Relaxed surfaces of LaPtCuGe2 (P4/nmm)

Miller indices refer to the conventional cell with roughly a = 4.3 Å, c = 9.9 Å. A slab's termination, or an adsorbate's site, needn't be the most stable one. Unless it was free, the lattice is the bulk crystal's, which may come from another functional.

A (112) slab (8 Cu, 16 Ge, 8 La and 8 Pt atoms), relaxed in r2SCAN:
40
Lattice="6.121 0 0 0 11.8188 0 0 0 24.7991" pbc="T T F"
Ge 0 10.469 8.026
Pt 0 4.479 8.123
Ge 1.695 2.669 8.196
Ge 4.426 2.669 8.196
La 3.061 11.489 8.527
La 3.061 5.744 8.619
Cu 1.315 8.659 8.864
Cu 4.806 8.659 8.864
Pt 0 0.911 8.978
Ge 0 6.672 9.15
Pt 3.061 3.085 10.366
Ge 3.061 8.936 10.505
Ge 1.496 1.21 10.962
Ge 4.625 1.21 10.962
La 0 4.135 11.09
Cu 1.495 7.074 11.113
Cu 4.626 7.074 11.113
La 0 10.077 11.293
Ge 3.061 5.191 11.724
Pt 3.061 11.194 11.759
Pt 0 1.348 13.04
Ge 0 7.351 13.075
La 3.061 2.465 13.506
Cu 1.566 5.468 13.686
Cu 4.555 5.468 13.686
La 3.061 8.407 13.709
Ge 1.564 11.332 13.837
Ge 4.557 11.332 13.837
Ge 0 3.606 14.294
Pt 0 9.457 14.433
Ge 3.061 5.87 15.649
Pt 3.061 11.631 15.821
Cu 1.745 3.883 15.935
Cu 4.376 3.883 15.935
La 0 6.798 16.18
La 0 1.053 16.272
Ge 1.366 9.873 16.603
Ge 4.756 9.873 16.603
Pt 3.061 8.063 16.676
Ge 3.061 2.073 16.774

A (101) slab (6 Cu, 12 Ge, 6 La and 6 Pt atoms), relaxed in r2SCAN:
30
Lattice="4.3282 0 0 0 10.9977 0 0 0 27.6266" pbc="T T F"
La 1.082 2.08 8.132
Ge 3.246 4.437 8.587
Ge 3.246 0.035 9.238
Pt 1.082 5.457 9.314
Cu 1.082 9.86 9.29
Pt 3.246 2.39 10.293
Ge 1.082 7.713 10.436
Cu 3.246 8.97 10.607
Ge 1.082 3.537 10.853
La 1.082 0.225 11.85
La 3.246 5.801 11.814
Ge 3.246 2.515 12.799
Cu 1.082 7.986 12.91
Ge 3.246 9.181 13.247
Pt 1.082 3.707 13.336
Pt 3.246 0.477 14.29
Ge 1.082 6.001 14.38
Cu 3.246 7.196 14.717
Ge 1.082 1.669 14.827
La 3.246 3.959 15.777
La 1.082 9.381 15.812
Ge 3.246 0.647 16.773
Cu 1.082 6.212 17.019
Ge 3.246 7.469 17.191
Pt 1.082 1.794 17.334
Cu 3.246 5.322 18.337
Pt 3.246 9.725 18.312
Ge 1.082 4.15 18.388
Ge 1.082 10.744 19.04
La 3.246 2.104 19.495

A (103) slab (8 Cu, 16 Ge, 8 La and 8 Pt atoms), relaxed in r2SCAN:
40
Lattice="4.3282 0 0 0 16.4566 0 0 0 24.9468" pbc="T T F"
Ge 3.246 2.456 7.735
Pt 3.246 16.424 8.22
Cu 1.082 10.343 8.285
Ge 1.082 7.928 8.44
La 1.082 13.799 8.596
Pt 1.082 3.199 8.743
La 3.246 5.624 8.692
Ge 3.246 11.391 8.725
Ge 1.082 0.687 9.013
Cu 3.246 8.941 8.983
Ge 3.246 15.326 10.437
Cu 1.082 6.966 10.69
Pt 3.246 12.837 10.804
Ge 1.082 4.534 10.85
La 3.246 2.167 11.149
La 1.082 10.315 11.191
Pt 1.082 16.122 11.395
Ge 3.246 7.861 11.501
Cu 3.246 5.419 11.814
Ge 1.082 13.616 11.838
Cu 1.082 3.588 13.133
Ge 3.246 11.849 13.109
Ge 1.082 1.146 13.445
Pt 3.246 9.342 13.552
La 1.082 6.841 13.797
La 3.246 15.149 13.756
Ge 3.246 4.474 14.096
Pt 1.082 12.627 14.143
Cu 3.246 2.041 14.257
Ge 1.082 10.138 14.51
Ge 3.246 8.32 15.934
Cu 1.082 0.066 15.963
Pt 3.246 5.809 16.203
Ge 1.082 14.073 16.222
La 1.082 3.383 16.254
La 3.246 11.665 16.351
Ge 3.246 1.08 16.506
Pt 1.082 9.04 16.726
Cu 3.246 15.121 16.662
Ge 1.082 6.551 17.212

A (100) slab (6 Cu, 12 Ge, 6 La and 6 Pt atoms), relaxed in r2SCAN:
30
Lattice="4.3282 0 0 0 10.1102 0 0 0 26.4606" pbc="T T F"
Ge 1.082 5.107 7.537
Pt 3.246 6.427 7.815
Ge 3.246 8.982 7.845
La 3.246 2.493 7.978
Cu 1.082 10.051 8.12
Pt 1.082 3.83 9.843
Ge 3.246 5.082 9.875
La 1.082 7.602 9.965
Cu 3.246 0.032 10.084
Ge 1.082 1.327 10.111
Ge 1.082 4.982 12.109
Pt 3.246 6.259 12.09
Ge 3.246 8.795 12.146
La 3.246 2.538 12.212
Cu 1.082 10.108 12.205
La 1.082 7.573 14.248
Cu 3.246 0.002 14.256
Ge 1.082 1.315 14.314
Pt 1.082 3.851 14.37
Ge 3.246 5.128 14.352
Ge 3.246 8.783 16.349
Cu 1.082 10.078 16.377
La 3.246 2.508 16.495
Ge 1.082 5.028 16.586
Pt 3.246 6.281 16.618
Cu 3.246 0.059 18.341
La 1.082 7.618 18.482
Ge 1.082 1.128 18.616
Pt 1.082 3.683 18.646
Ge 3.246 5.003 18.923
